Relaxed structures: I41/amd Mg2NF(001) on F-43m GaAs(110)

4 cells of Mg2NF(001) on 3 of GaAs(110), with [110] along [001]; the film is strained by +1.9% and −3.9% in the plane and +1.0% along its normal. The learned potential PET-MAD placed the film on the substrate, for up to three pairs of terminations. DFT then relaxed up to 6 Å on each side of the interface, with the rest of the substrate held and the rest of the film rigid, and the same atoms of each slab alone.

The interface (36 As, 32 F, 36 Ga, 64 Mg and 32 N atoms), relaxed in r2SCAN+rVV10:
200
Lattice="0 5.6497 0 -11.9848 0 0 0 0 57.6" pbc="T T F"
As -7.998 1.229 7.229
As -4.003 1.229 7.229
As -0.008 1.229 7.229
Ga -9.995 2.421 7.898
Ga -6 2.421 7.898
Ga -2.005 2.421 7.898
Ga -7.991 0.015 9.383
Ga -3.996 0.015 9.383
Ga -0.001 0.015 9.383
As -9.99 4.246 9.482
As -5.995 4.246 9.482
As -2 4.246 9.482
As -7.991 1.387 11.448
As -3.996 1.387 11.448
As -0.001 1.387 11.448
Ga -9.987 2.811 11.48
Ga -5.992 2.811 11.48
Ga -1.998 2.811 11.48
Ga -7.99 0 13.462
Ga -3.995 0 13.462
Ga 0 0 13.462
As -9.987 4.237 13.462
As -5.992 4.237 13.462
As -1.997 4.237 13.462
As -7.99 1.412 15.459
As -3.995 1.412 15.459
As 0 1.412 15.459
Ga -9.987 2.825 15.459
Ga -5.992 2.825 15.459
Ga -1.997 2.825 15.459
Ga -7.99 0 17.457
Ga -3.995 0 17.457
Ga 0 0 17.457
As -9.987 4.237 17.457
As -5.992 4.237 17.457
As -1.997 4.237 17.457
As -7.99 1.412 19.454
As -3.995 1.412 19.454
As 0 1.412 19.454
Ga -9.987 2.825 19.454
Ga -5.992 2.825 19.454
Ga -1.997 2.825 19.454
Ga -7.99 0 21.452
Ga -3.995 0 21.452
Ga 0 0 21.452
As -9.987 4.237 21.452
As -5.992 4.237 21.452
As -1.997 4.237 21.452
As -7.99 1.412 23.449
As -3.995 1.412 23.449
As 0 1.412 23.449
Ga -9.987 2.825 23.449
Ga -5.992 2.825 23.449
Ga -1.997 2.825 23.449
As -5.976 4.236 25.434
As -2.007 4.255 25.407
Ga -7.98 5.642 25.439
Ga -0.003 5.64 25.418
Ga -3.998 0.031 25.504
As -9.99 4.228 25.453
As -0.07 1.431 27.409
As -7.961 1.484 27.417
Ga -10.022 2.788 27.447
Ga -5.883 2.847 27.443
Ga -2.096 2.883 27.407
As -3.967 1.365 27.594
Ga -0.045 5.224 28.939
Ga -7.971 5.31 28.976
As -5.905 4.22 29.426
As -9.975 4.074 29.548
As -2.062 4.062 29.522
Ga -3.917 0.079 29.809
N -3.884 0.59 31.717
Mg -2.259 2.164 31.689
Mg -5.529 4.664 31.976
Mg -11.31 4.764 32.048
F -0.904 0.623 32.066
Mg -8.444 1.991 32.109
F -6.853 0.505 32.303
N -9.877 0.561 32.47
N -6.955 3.314 32.526
F -3.91 3.414 32.463
N -0.846 3.434 32.495
Mg -5.412 1.941 32.633
Mg -2.339 4.867 32.639
F -9.888 3.377 32.737
Mg -11.395 1.963 32.782
Mg -8.392 4.787 32.811
Mg -0.893 3.402 34.541
Mg -9.886 0.561 34.593
Mg -6.902 3.351 34.567
Mg -3.874 0.582 34.783
N -5.356 1.934 34.884
N -11.398 1.961 34.949
F -5.354 4.792 34.862
N -2.411 4.857 34.868
F -8.379 1.97 35.048
F -2.413 2.004 34.998
F -11.39 4.794 35.036
N -8.37 4.806 34.959
Mg -3.889 3.397 35.245
Mg -6.894 0.549 35.311
Mg -0.877 0.573 35.328
Mg -9.887 3.387 35.285
Mg -11.38 1.978 37.062
Mg -5.387 1.978 37.062
Mg -8.383 4.803 37.062
Mg -2.391 4.803 37.062
F -9.881 0.565 37.445
N -6.885 0.564 37.448
F -3.888 0.565 37.445
N -0.892 0.564 37.448
N -9.881 3.389 37.448
F -6.884 3.39 37.445
N -3.889 3.389 37.448
F -0.892 3.39 37.445
Mg -8.383 1.977 37.832
Mg -2.391 1.977 37.832
Mg -11.38 4.802 37.832
Mg -5.387 4.802 37.832
Mg -6.887 0.564 39.583
Mg -0.894 0.564 39.583
Mg -9.883 3.389 39.583
Mg -3.891 3.389 39.583
F -11.379 1.975 39.968
N -8.383 1.978 39.968
F -5.386 1.975 39.968
N -2.391 1.978 39.968
N -11.379 4.803 39.968
F -8.382 4.8 39.968
N -5.387 4.803 39.968
F -2.39 4.8 39.968
Mg -9.88 0.564 40.353
Mg -3.888 0.564 40.353
Mg -6.884 3.389 40.353
Mg -0.892 3.389 40.353
Mg -8.383 1.978 42.104
Mg -2.391 1.978 42.104
Mg -11.38 4.803 42.104
Mg -5.387 4.803 42.104
N -9.881 0.564 42.489
F -6.884 0.565 42.486
N -3.889 0.564 42.489
F -0.892 0.565 42.486
F -9.881 3.39 42.486
N -6.885 3.389 42.489
F -3.888 3.39 42.486
N -0.892 3.389 42.489
Mg -11.38 1.977 42.873
Mg -5.387 1.977 42.873
Mg -8.383 4.802 42.873
Mg -2.391 4.802 42.873
Mg -9.883 0.564 44.624
Mg -3.891 0.564 44.624
Mg -6.887 3.389 44.624
Mg -0.894 3.389 44.624
N -11.379 1.978 45.009
F -8.382 1.975 45.009
N -5.387 1.978 45.009
F -2.39 1.975 45.009
F -11.379 4.8 45.009
N -8.383 4.803 45.009
F -5.386 4.8 45.009
N -2.391 4.803 45.009
Mg -6.884 0.564 45.394
Mg -0.892 0.564 45.394
Mg -9.88 3.389 45.394
Mg -3.888 3.389 45.394
Mg -11.38 1.978 47.125
Mg -5.388 1.978 47.125
Mg -8.384 4.802 47.125
Mg -2.392 4.802 47.125
F -9.881 0.563 47.457
N -6.886 0.565 47.538
F -3.889 0.563 47.457
N -0.894 0.565 47.538
N -9.882 3.39 47.538
F -6.885 3.388 47.457
N -3.89 3.39 47.538
F -0.892 3.388 47.457
Mg -8.384 1.977 47.923
Mg -2.392 1.977 47.923
Mg -11.38 4.802 47.923
Mg -5.388 4.802 47.923
Mg -6.887 0.564 49.758
Mg -0.895 0.564 49.758
Mg -9.883 3.389 49.758
Mg -3.891 3.389 49.758
N -8.384 1.977 50.019
N -2.391 1.977 50.019
N -11.38 4.802 50.019
N -5.387 4.802 50.019
Mg -9.883 0.566 50.406
Mg -3.891 0.566 50.406
F -11.38 1.976 50.388
F -5.387 1.976 50.388
Mg -6.887 3.39 50.406
Mg -0.895 3.39 50.406
F -8.383 4.801 50.388
F -2.391 4.801 50.388

The strained slab of I41/amd Mg2NF(001) alone (32 F, 64 Mg and 32 N atoms), relaxed in r2SCAN+rVV10:
128
Lattice="0 5.6497 0 -11.9848 0 0 0 0 32" pbc="T T F"
Mg -8.385 1.982 6.827
Mg -2.393 1.982 6.826
Mg -11.381 4.807 6.827
Mg -5.388 4.806 6.825
F -6.886 0.569 6.858
F -0.894 0.569 6.859
F -9.883 3.394 6.86
F -3.89 3.393 6.856
N -9.883 0.57 7.196
N -3.891 0.57 7.197
N -6.886 3.395 7.196
N -0.894 3.394 7.196
Mg -11.381 1.981 7.475
Mg -5.389 1.981 7.475
Mg -8.385 4.806 7.475
Mg -2.393 4.806 7.475
Mg -9.883 0.569 9.305
Mg -3.89 0.569 9.305
Mg -6.886 3.395 9.305
Mg -0.894 3.394 9.305
N -11.381 1.982 9.681
F -8.385 1.982 9.739
N -5.388 1.982 9.68
F -2.392 1.982 9.741
F -11.381 4.807 9.739
N -8.385 4.807 9.681
F -5.388 4.807 9.741
N -2.392 4.806 9.68
Mg -6.887 0.57 10.097
Mg -0.894 0.569 10.096
Mg -9.883 3.394 10.096
Mg -3.89 3.394 10.097
Mg -11.381 1.982 11.837
Mg -5.389 1.982 11.837
Mg -8.385 4.807 11.837
Mg -2.392 4.807 11.837
F -9.882 0.569 12.22
N -6.886 0.569 12.222
F -3.889 0.569 12.22
N -0.894 0.569 12.222
N -9.882 3.394 12.222
F -6.886 3.394 12.22
N -3.89 3.394 12.222
F -0.893 3.394 12.22
Mg -8.385 1.981 12.607
Mg -2.392 1.981 12.607
Mg -11.381 4.806 12.607
Mg -5.388 4.806 12.607
Mg -6.888 0.569 14.357
Mg -0.896 0.569 14.357
Mg -9.884 3.394 14.357
Mg -3.892 3.394 14.357
F -11.38 1.979 14.742
N -8.384 1.983 14.742
F -5.388 1.979 14.742
N -2.392 1.983 14.742
N -11.38 4.807 14.742
F -8.384 4.804 14.742
N -5.388 4.807 14.742
F -2.391 4.804 14.742
Mg -9.882 0.569 15.127
Mg -3.889 0.569 15.127
Mg -6.886 3.394 15.127
Mg -0.893 3.394 15.127
Mg -8.385 1.982 16.878
Mg -2.392 1.982 16.878
Mg -11.381 4.807 16.878
Mg -5.389 4.807 16.878
N -9.882 0.569 17.263
F -6.886 0.569 17.261
N -3.89 0.569 17.263
F -0.893 0.569 17.261
F -9.882 3.394 17.261
N -6.886 3.394 17.263
F -3.889 3.394 17.261
N -0.894 3.394 17.263
Mg -11.381 1.981 17.648
Mg -5.388 1.981 17.648
Mg -8.385 4.806 17.648
Mg -2.392 4.806 17.648
Mg -9.884 0.569 19.398
Mg -3.892 0.569 19.398
Mg -6.888 3.394 19.398
Mg -0.896 3.394 19.398
N -11.38 1.983 19.784
F -8.384 1.979 19.784
N -5.388 1.983 19.784
F -2.391 1.979 19.784
F -11.38 4.804 19.784
N -8.384 4.807 19.784
F -5.388 4.804 19.784
N -2.392 4.807 19.784
Mg -6.886 0.569 20.169
Mg -0.893 0.569 20.169
Mg -9.882 3.394 20.169
Mg -3.889 3.394 20.169
Mg -11.382 1.982 21.9
Mg -5.389 1.982 21.9
Mg -8.385 4.807 21.9
Mg -2.393 4.807 21.9
F -9.882 0.568 22.231
F -3.89 0.568 22.231
F -6.886 3.393 22.231
F -0.894 3.393 22.231
N -6.887 0.569 22.312
N -0.895 0.569 22.312
N -9.883 3.394 22.312
N -3.891 3.394 22.312
Mg -8.385 1.982 22.697
Mg -2.393 1.982 22.697
Mg -11.382 4.806 22.697
Mg -5.389 4.806 22.697
Mg -6.888 0.569 24.532
Mg -0.896 0.569 24.532
Mg -9.885 3.394 24.532
Mg -3.892 3.394 24.532
N -8.385 1.982 24.794
N -2.393 1.982 24.794
N -11.381 4.807 24.794
N -5.389 4.807 24.794
Mg -9.885 0.57 25.181
Mg -3.892 0.57 25.181
F -11.381 1.981 25.162
F -5.389 1.981 25.162
Mg -6.888 3.395 25.181
Mg -0.896 3.395 25.181
F -8.385 4.806 25.162
F -2.392 4.806 25.162
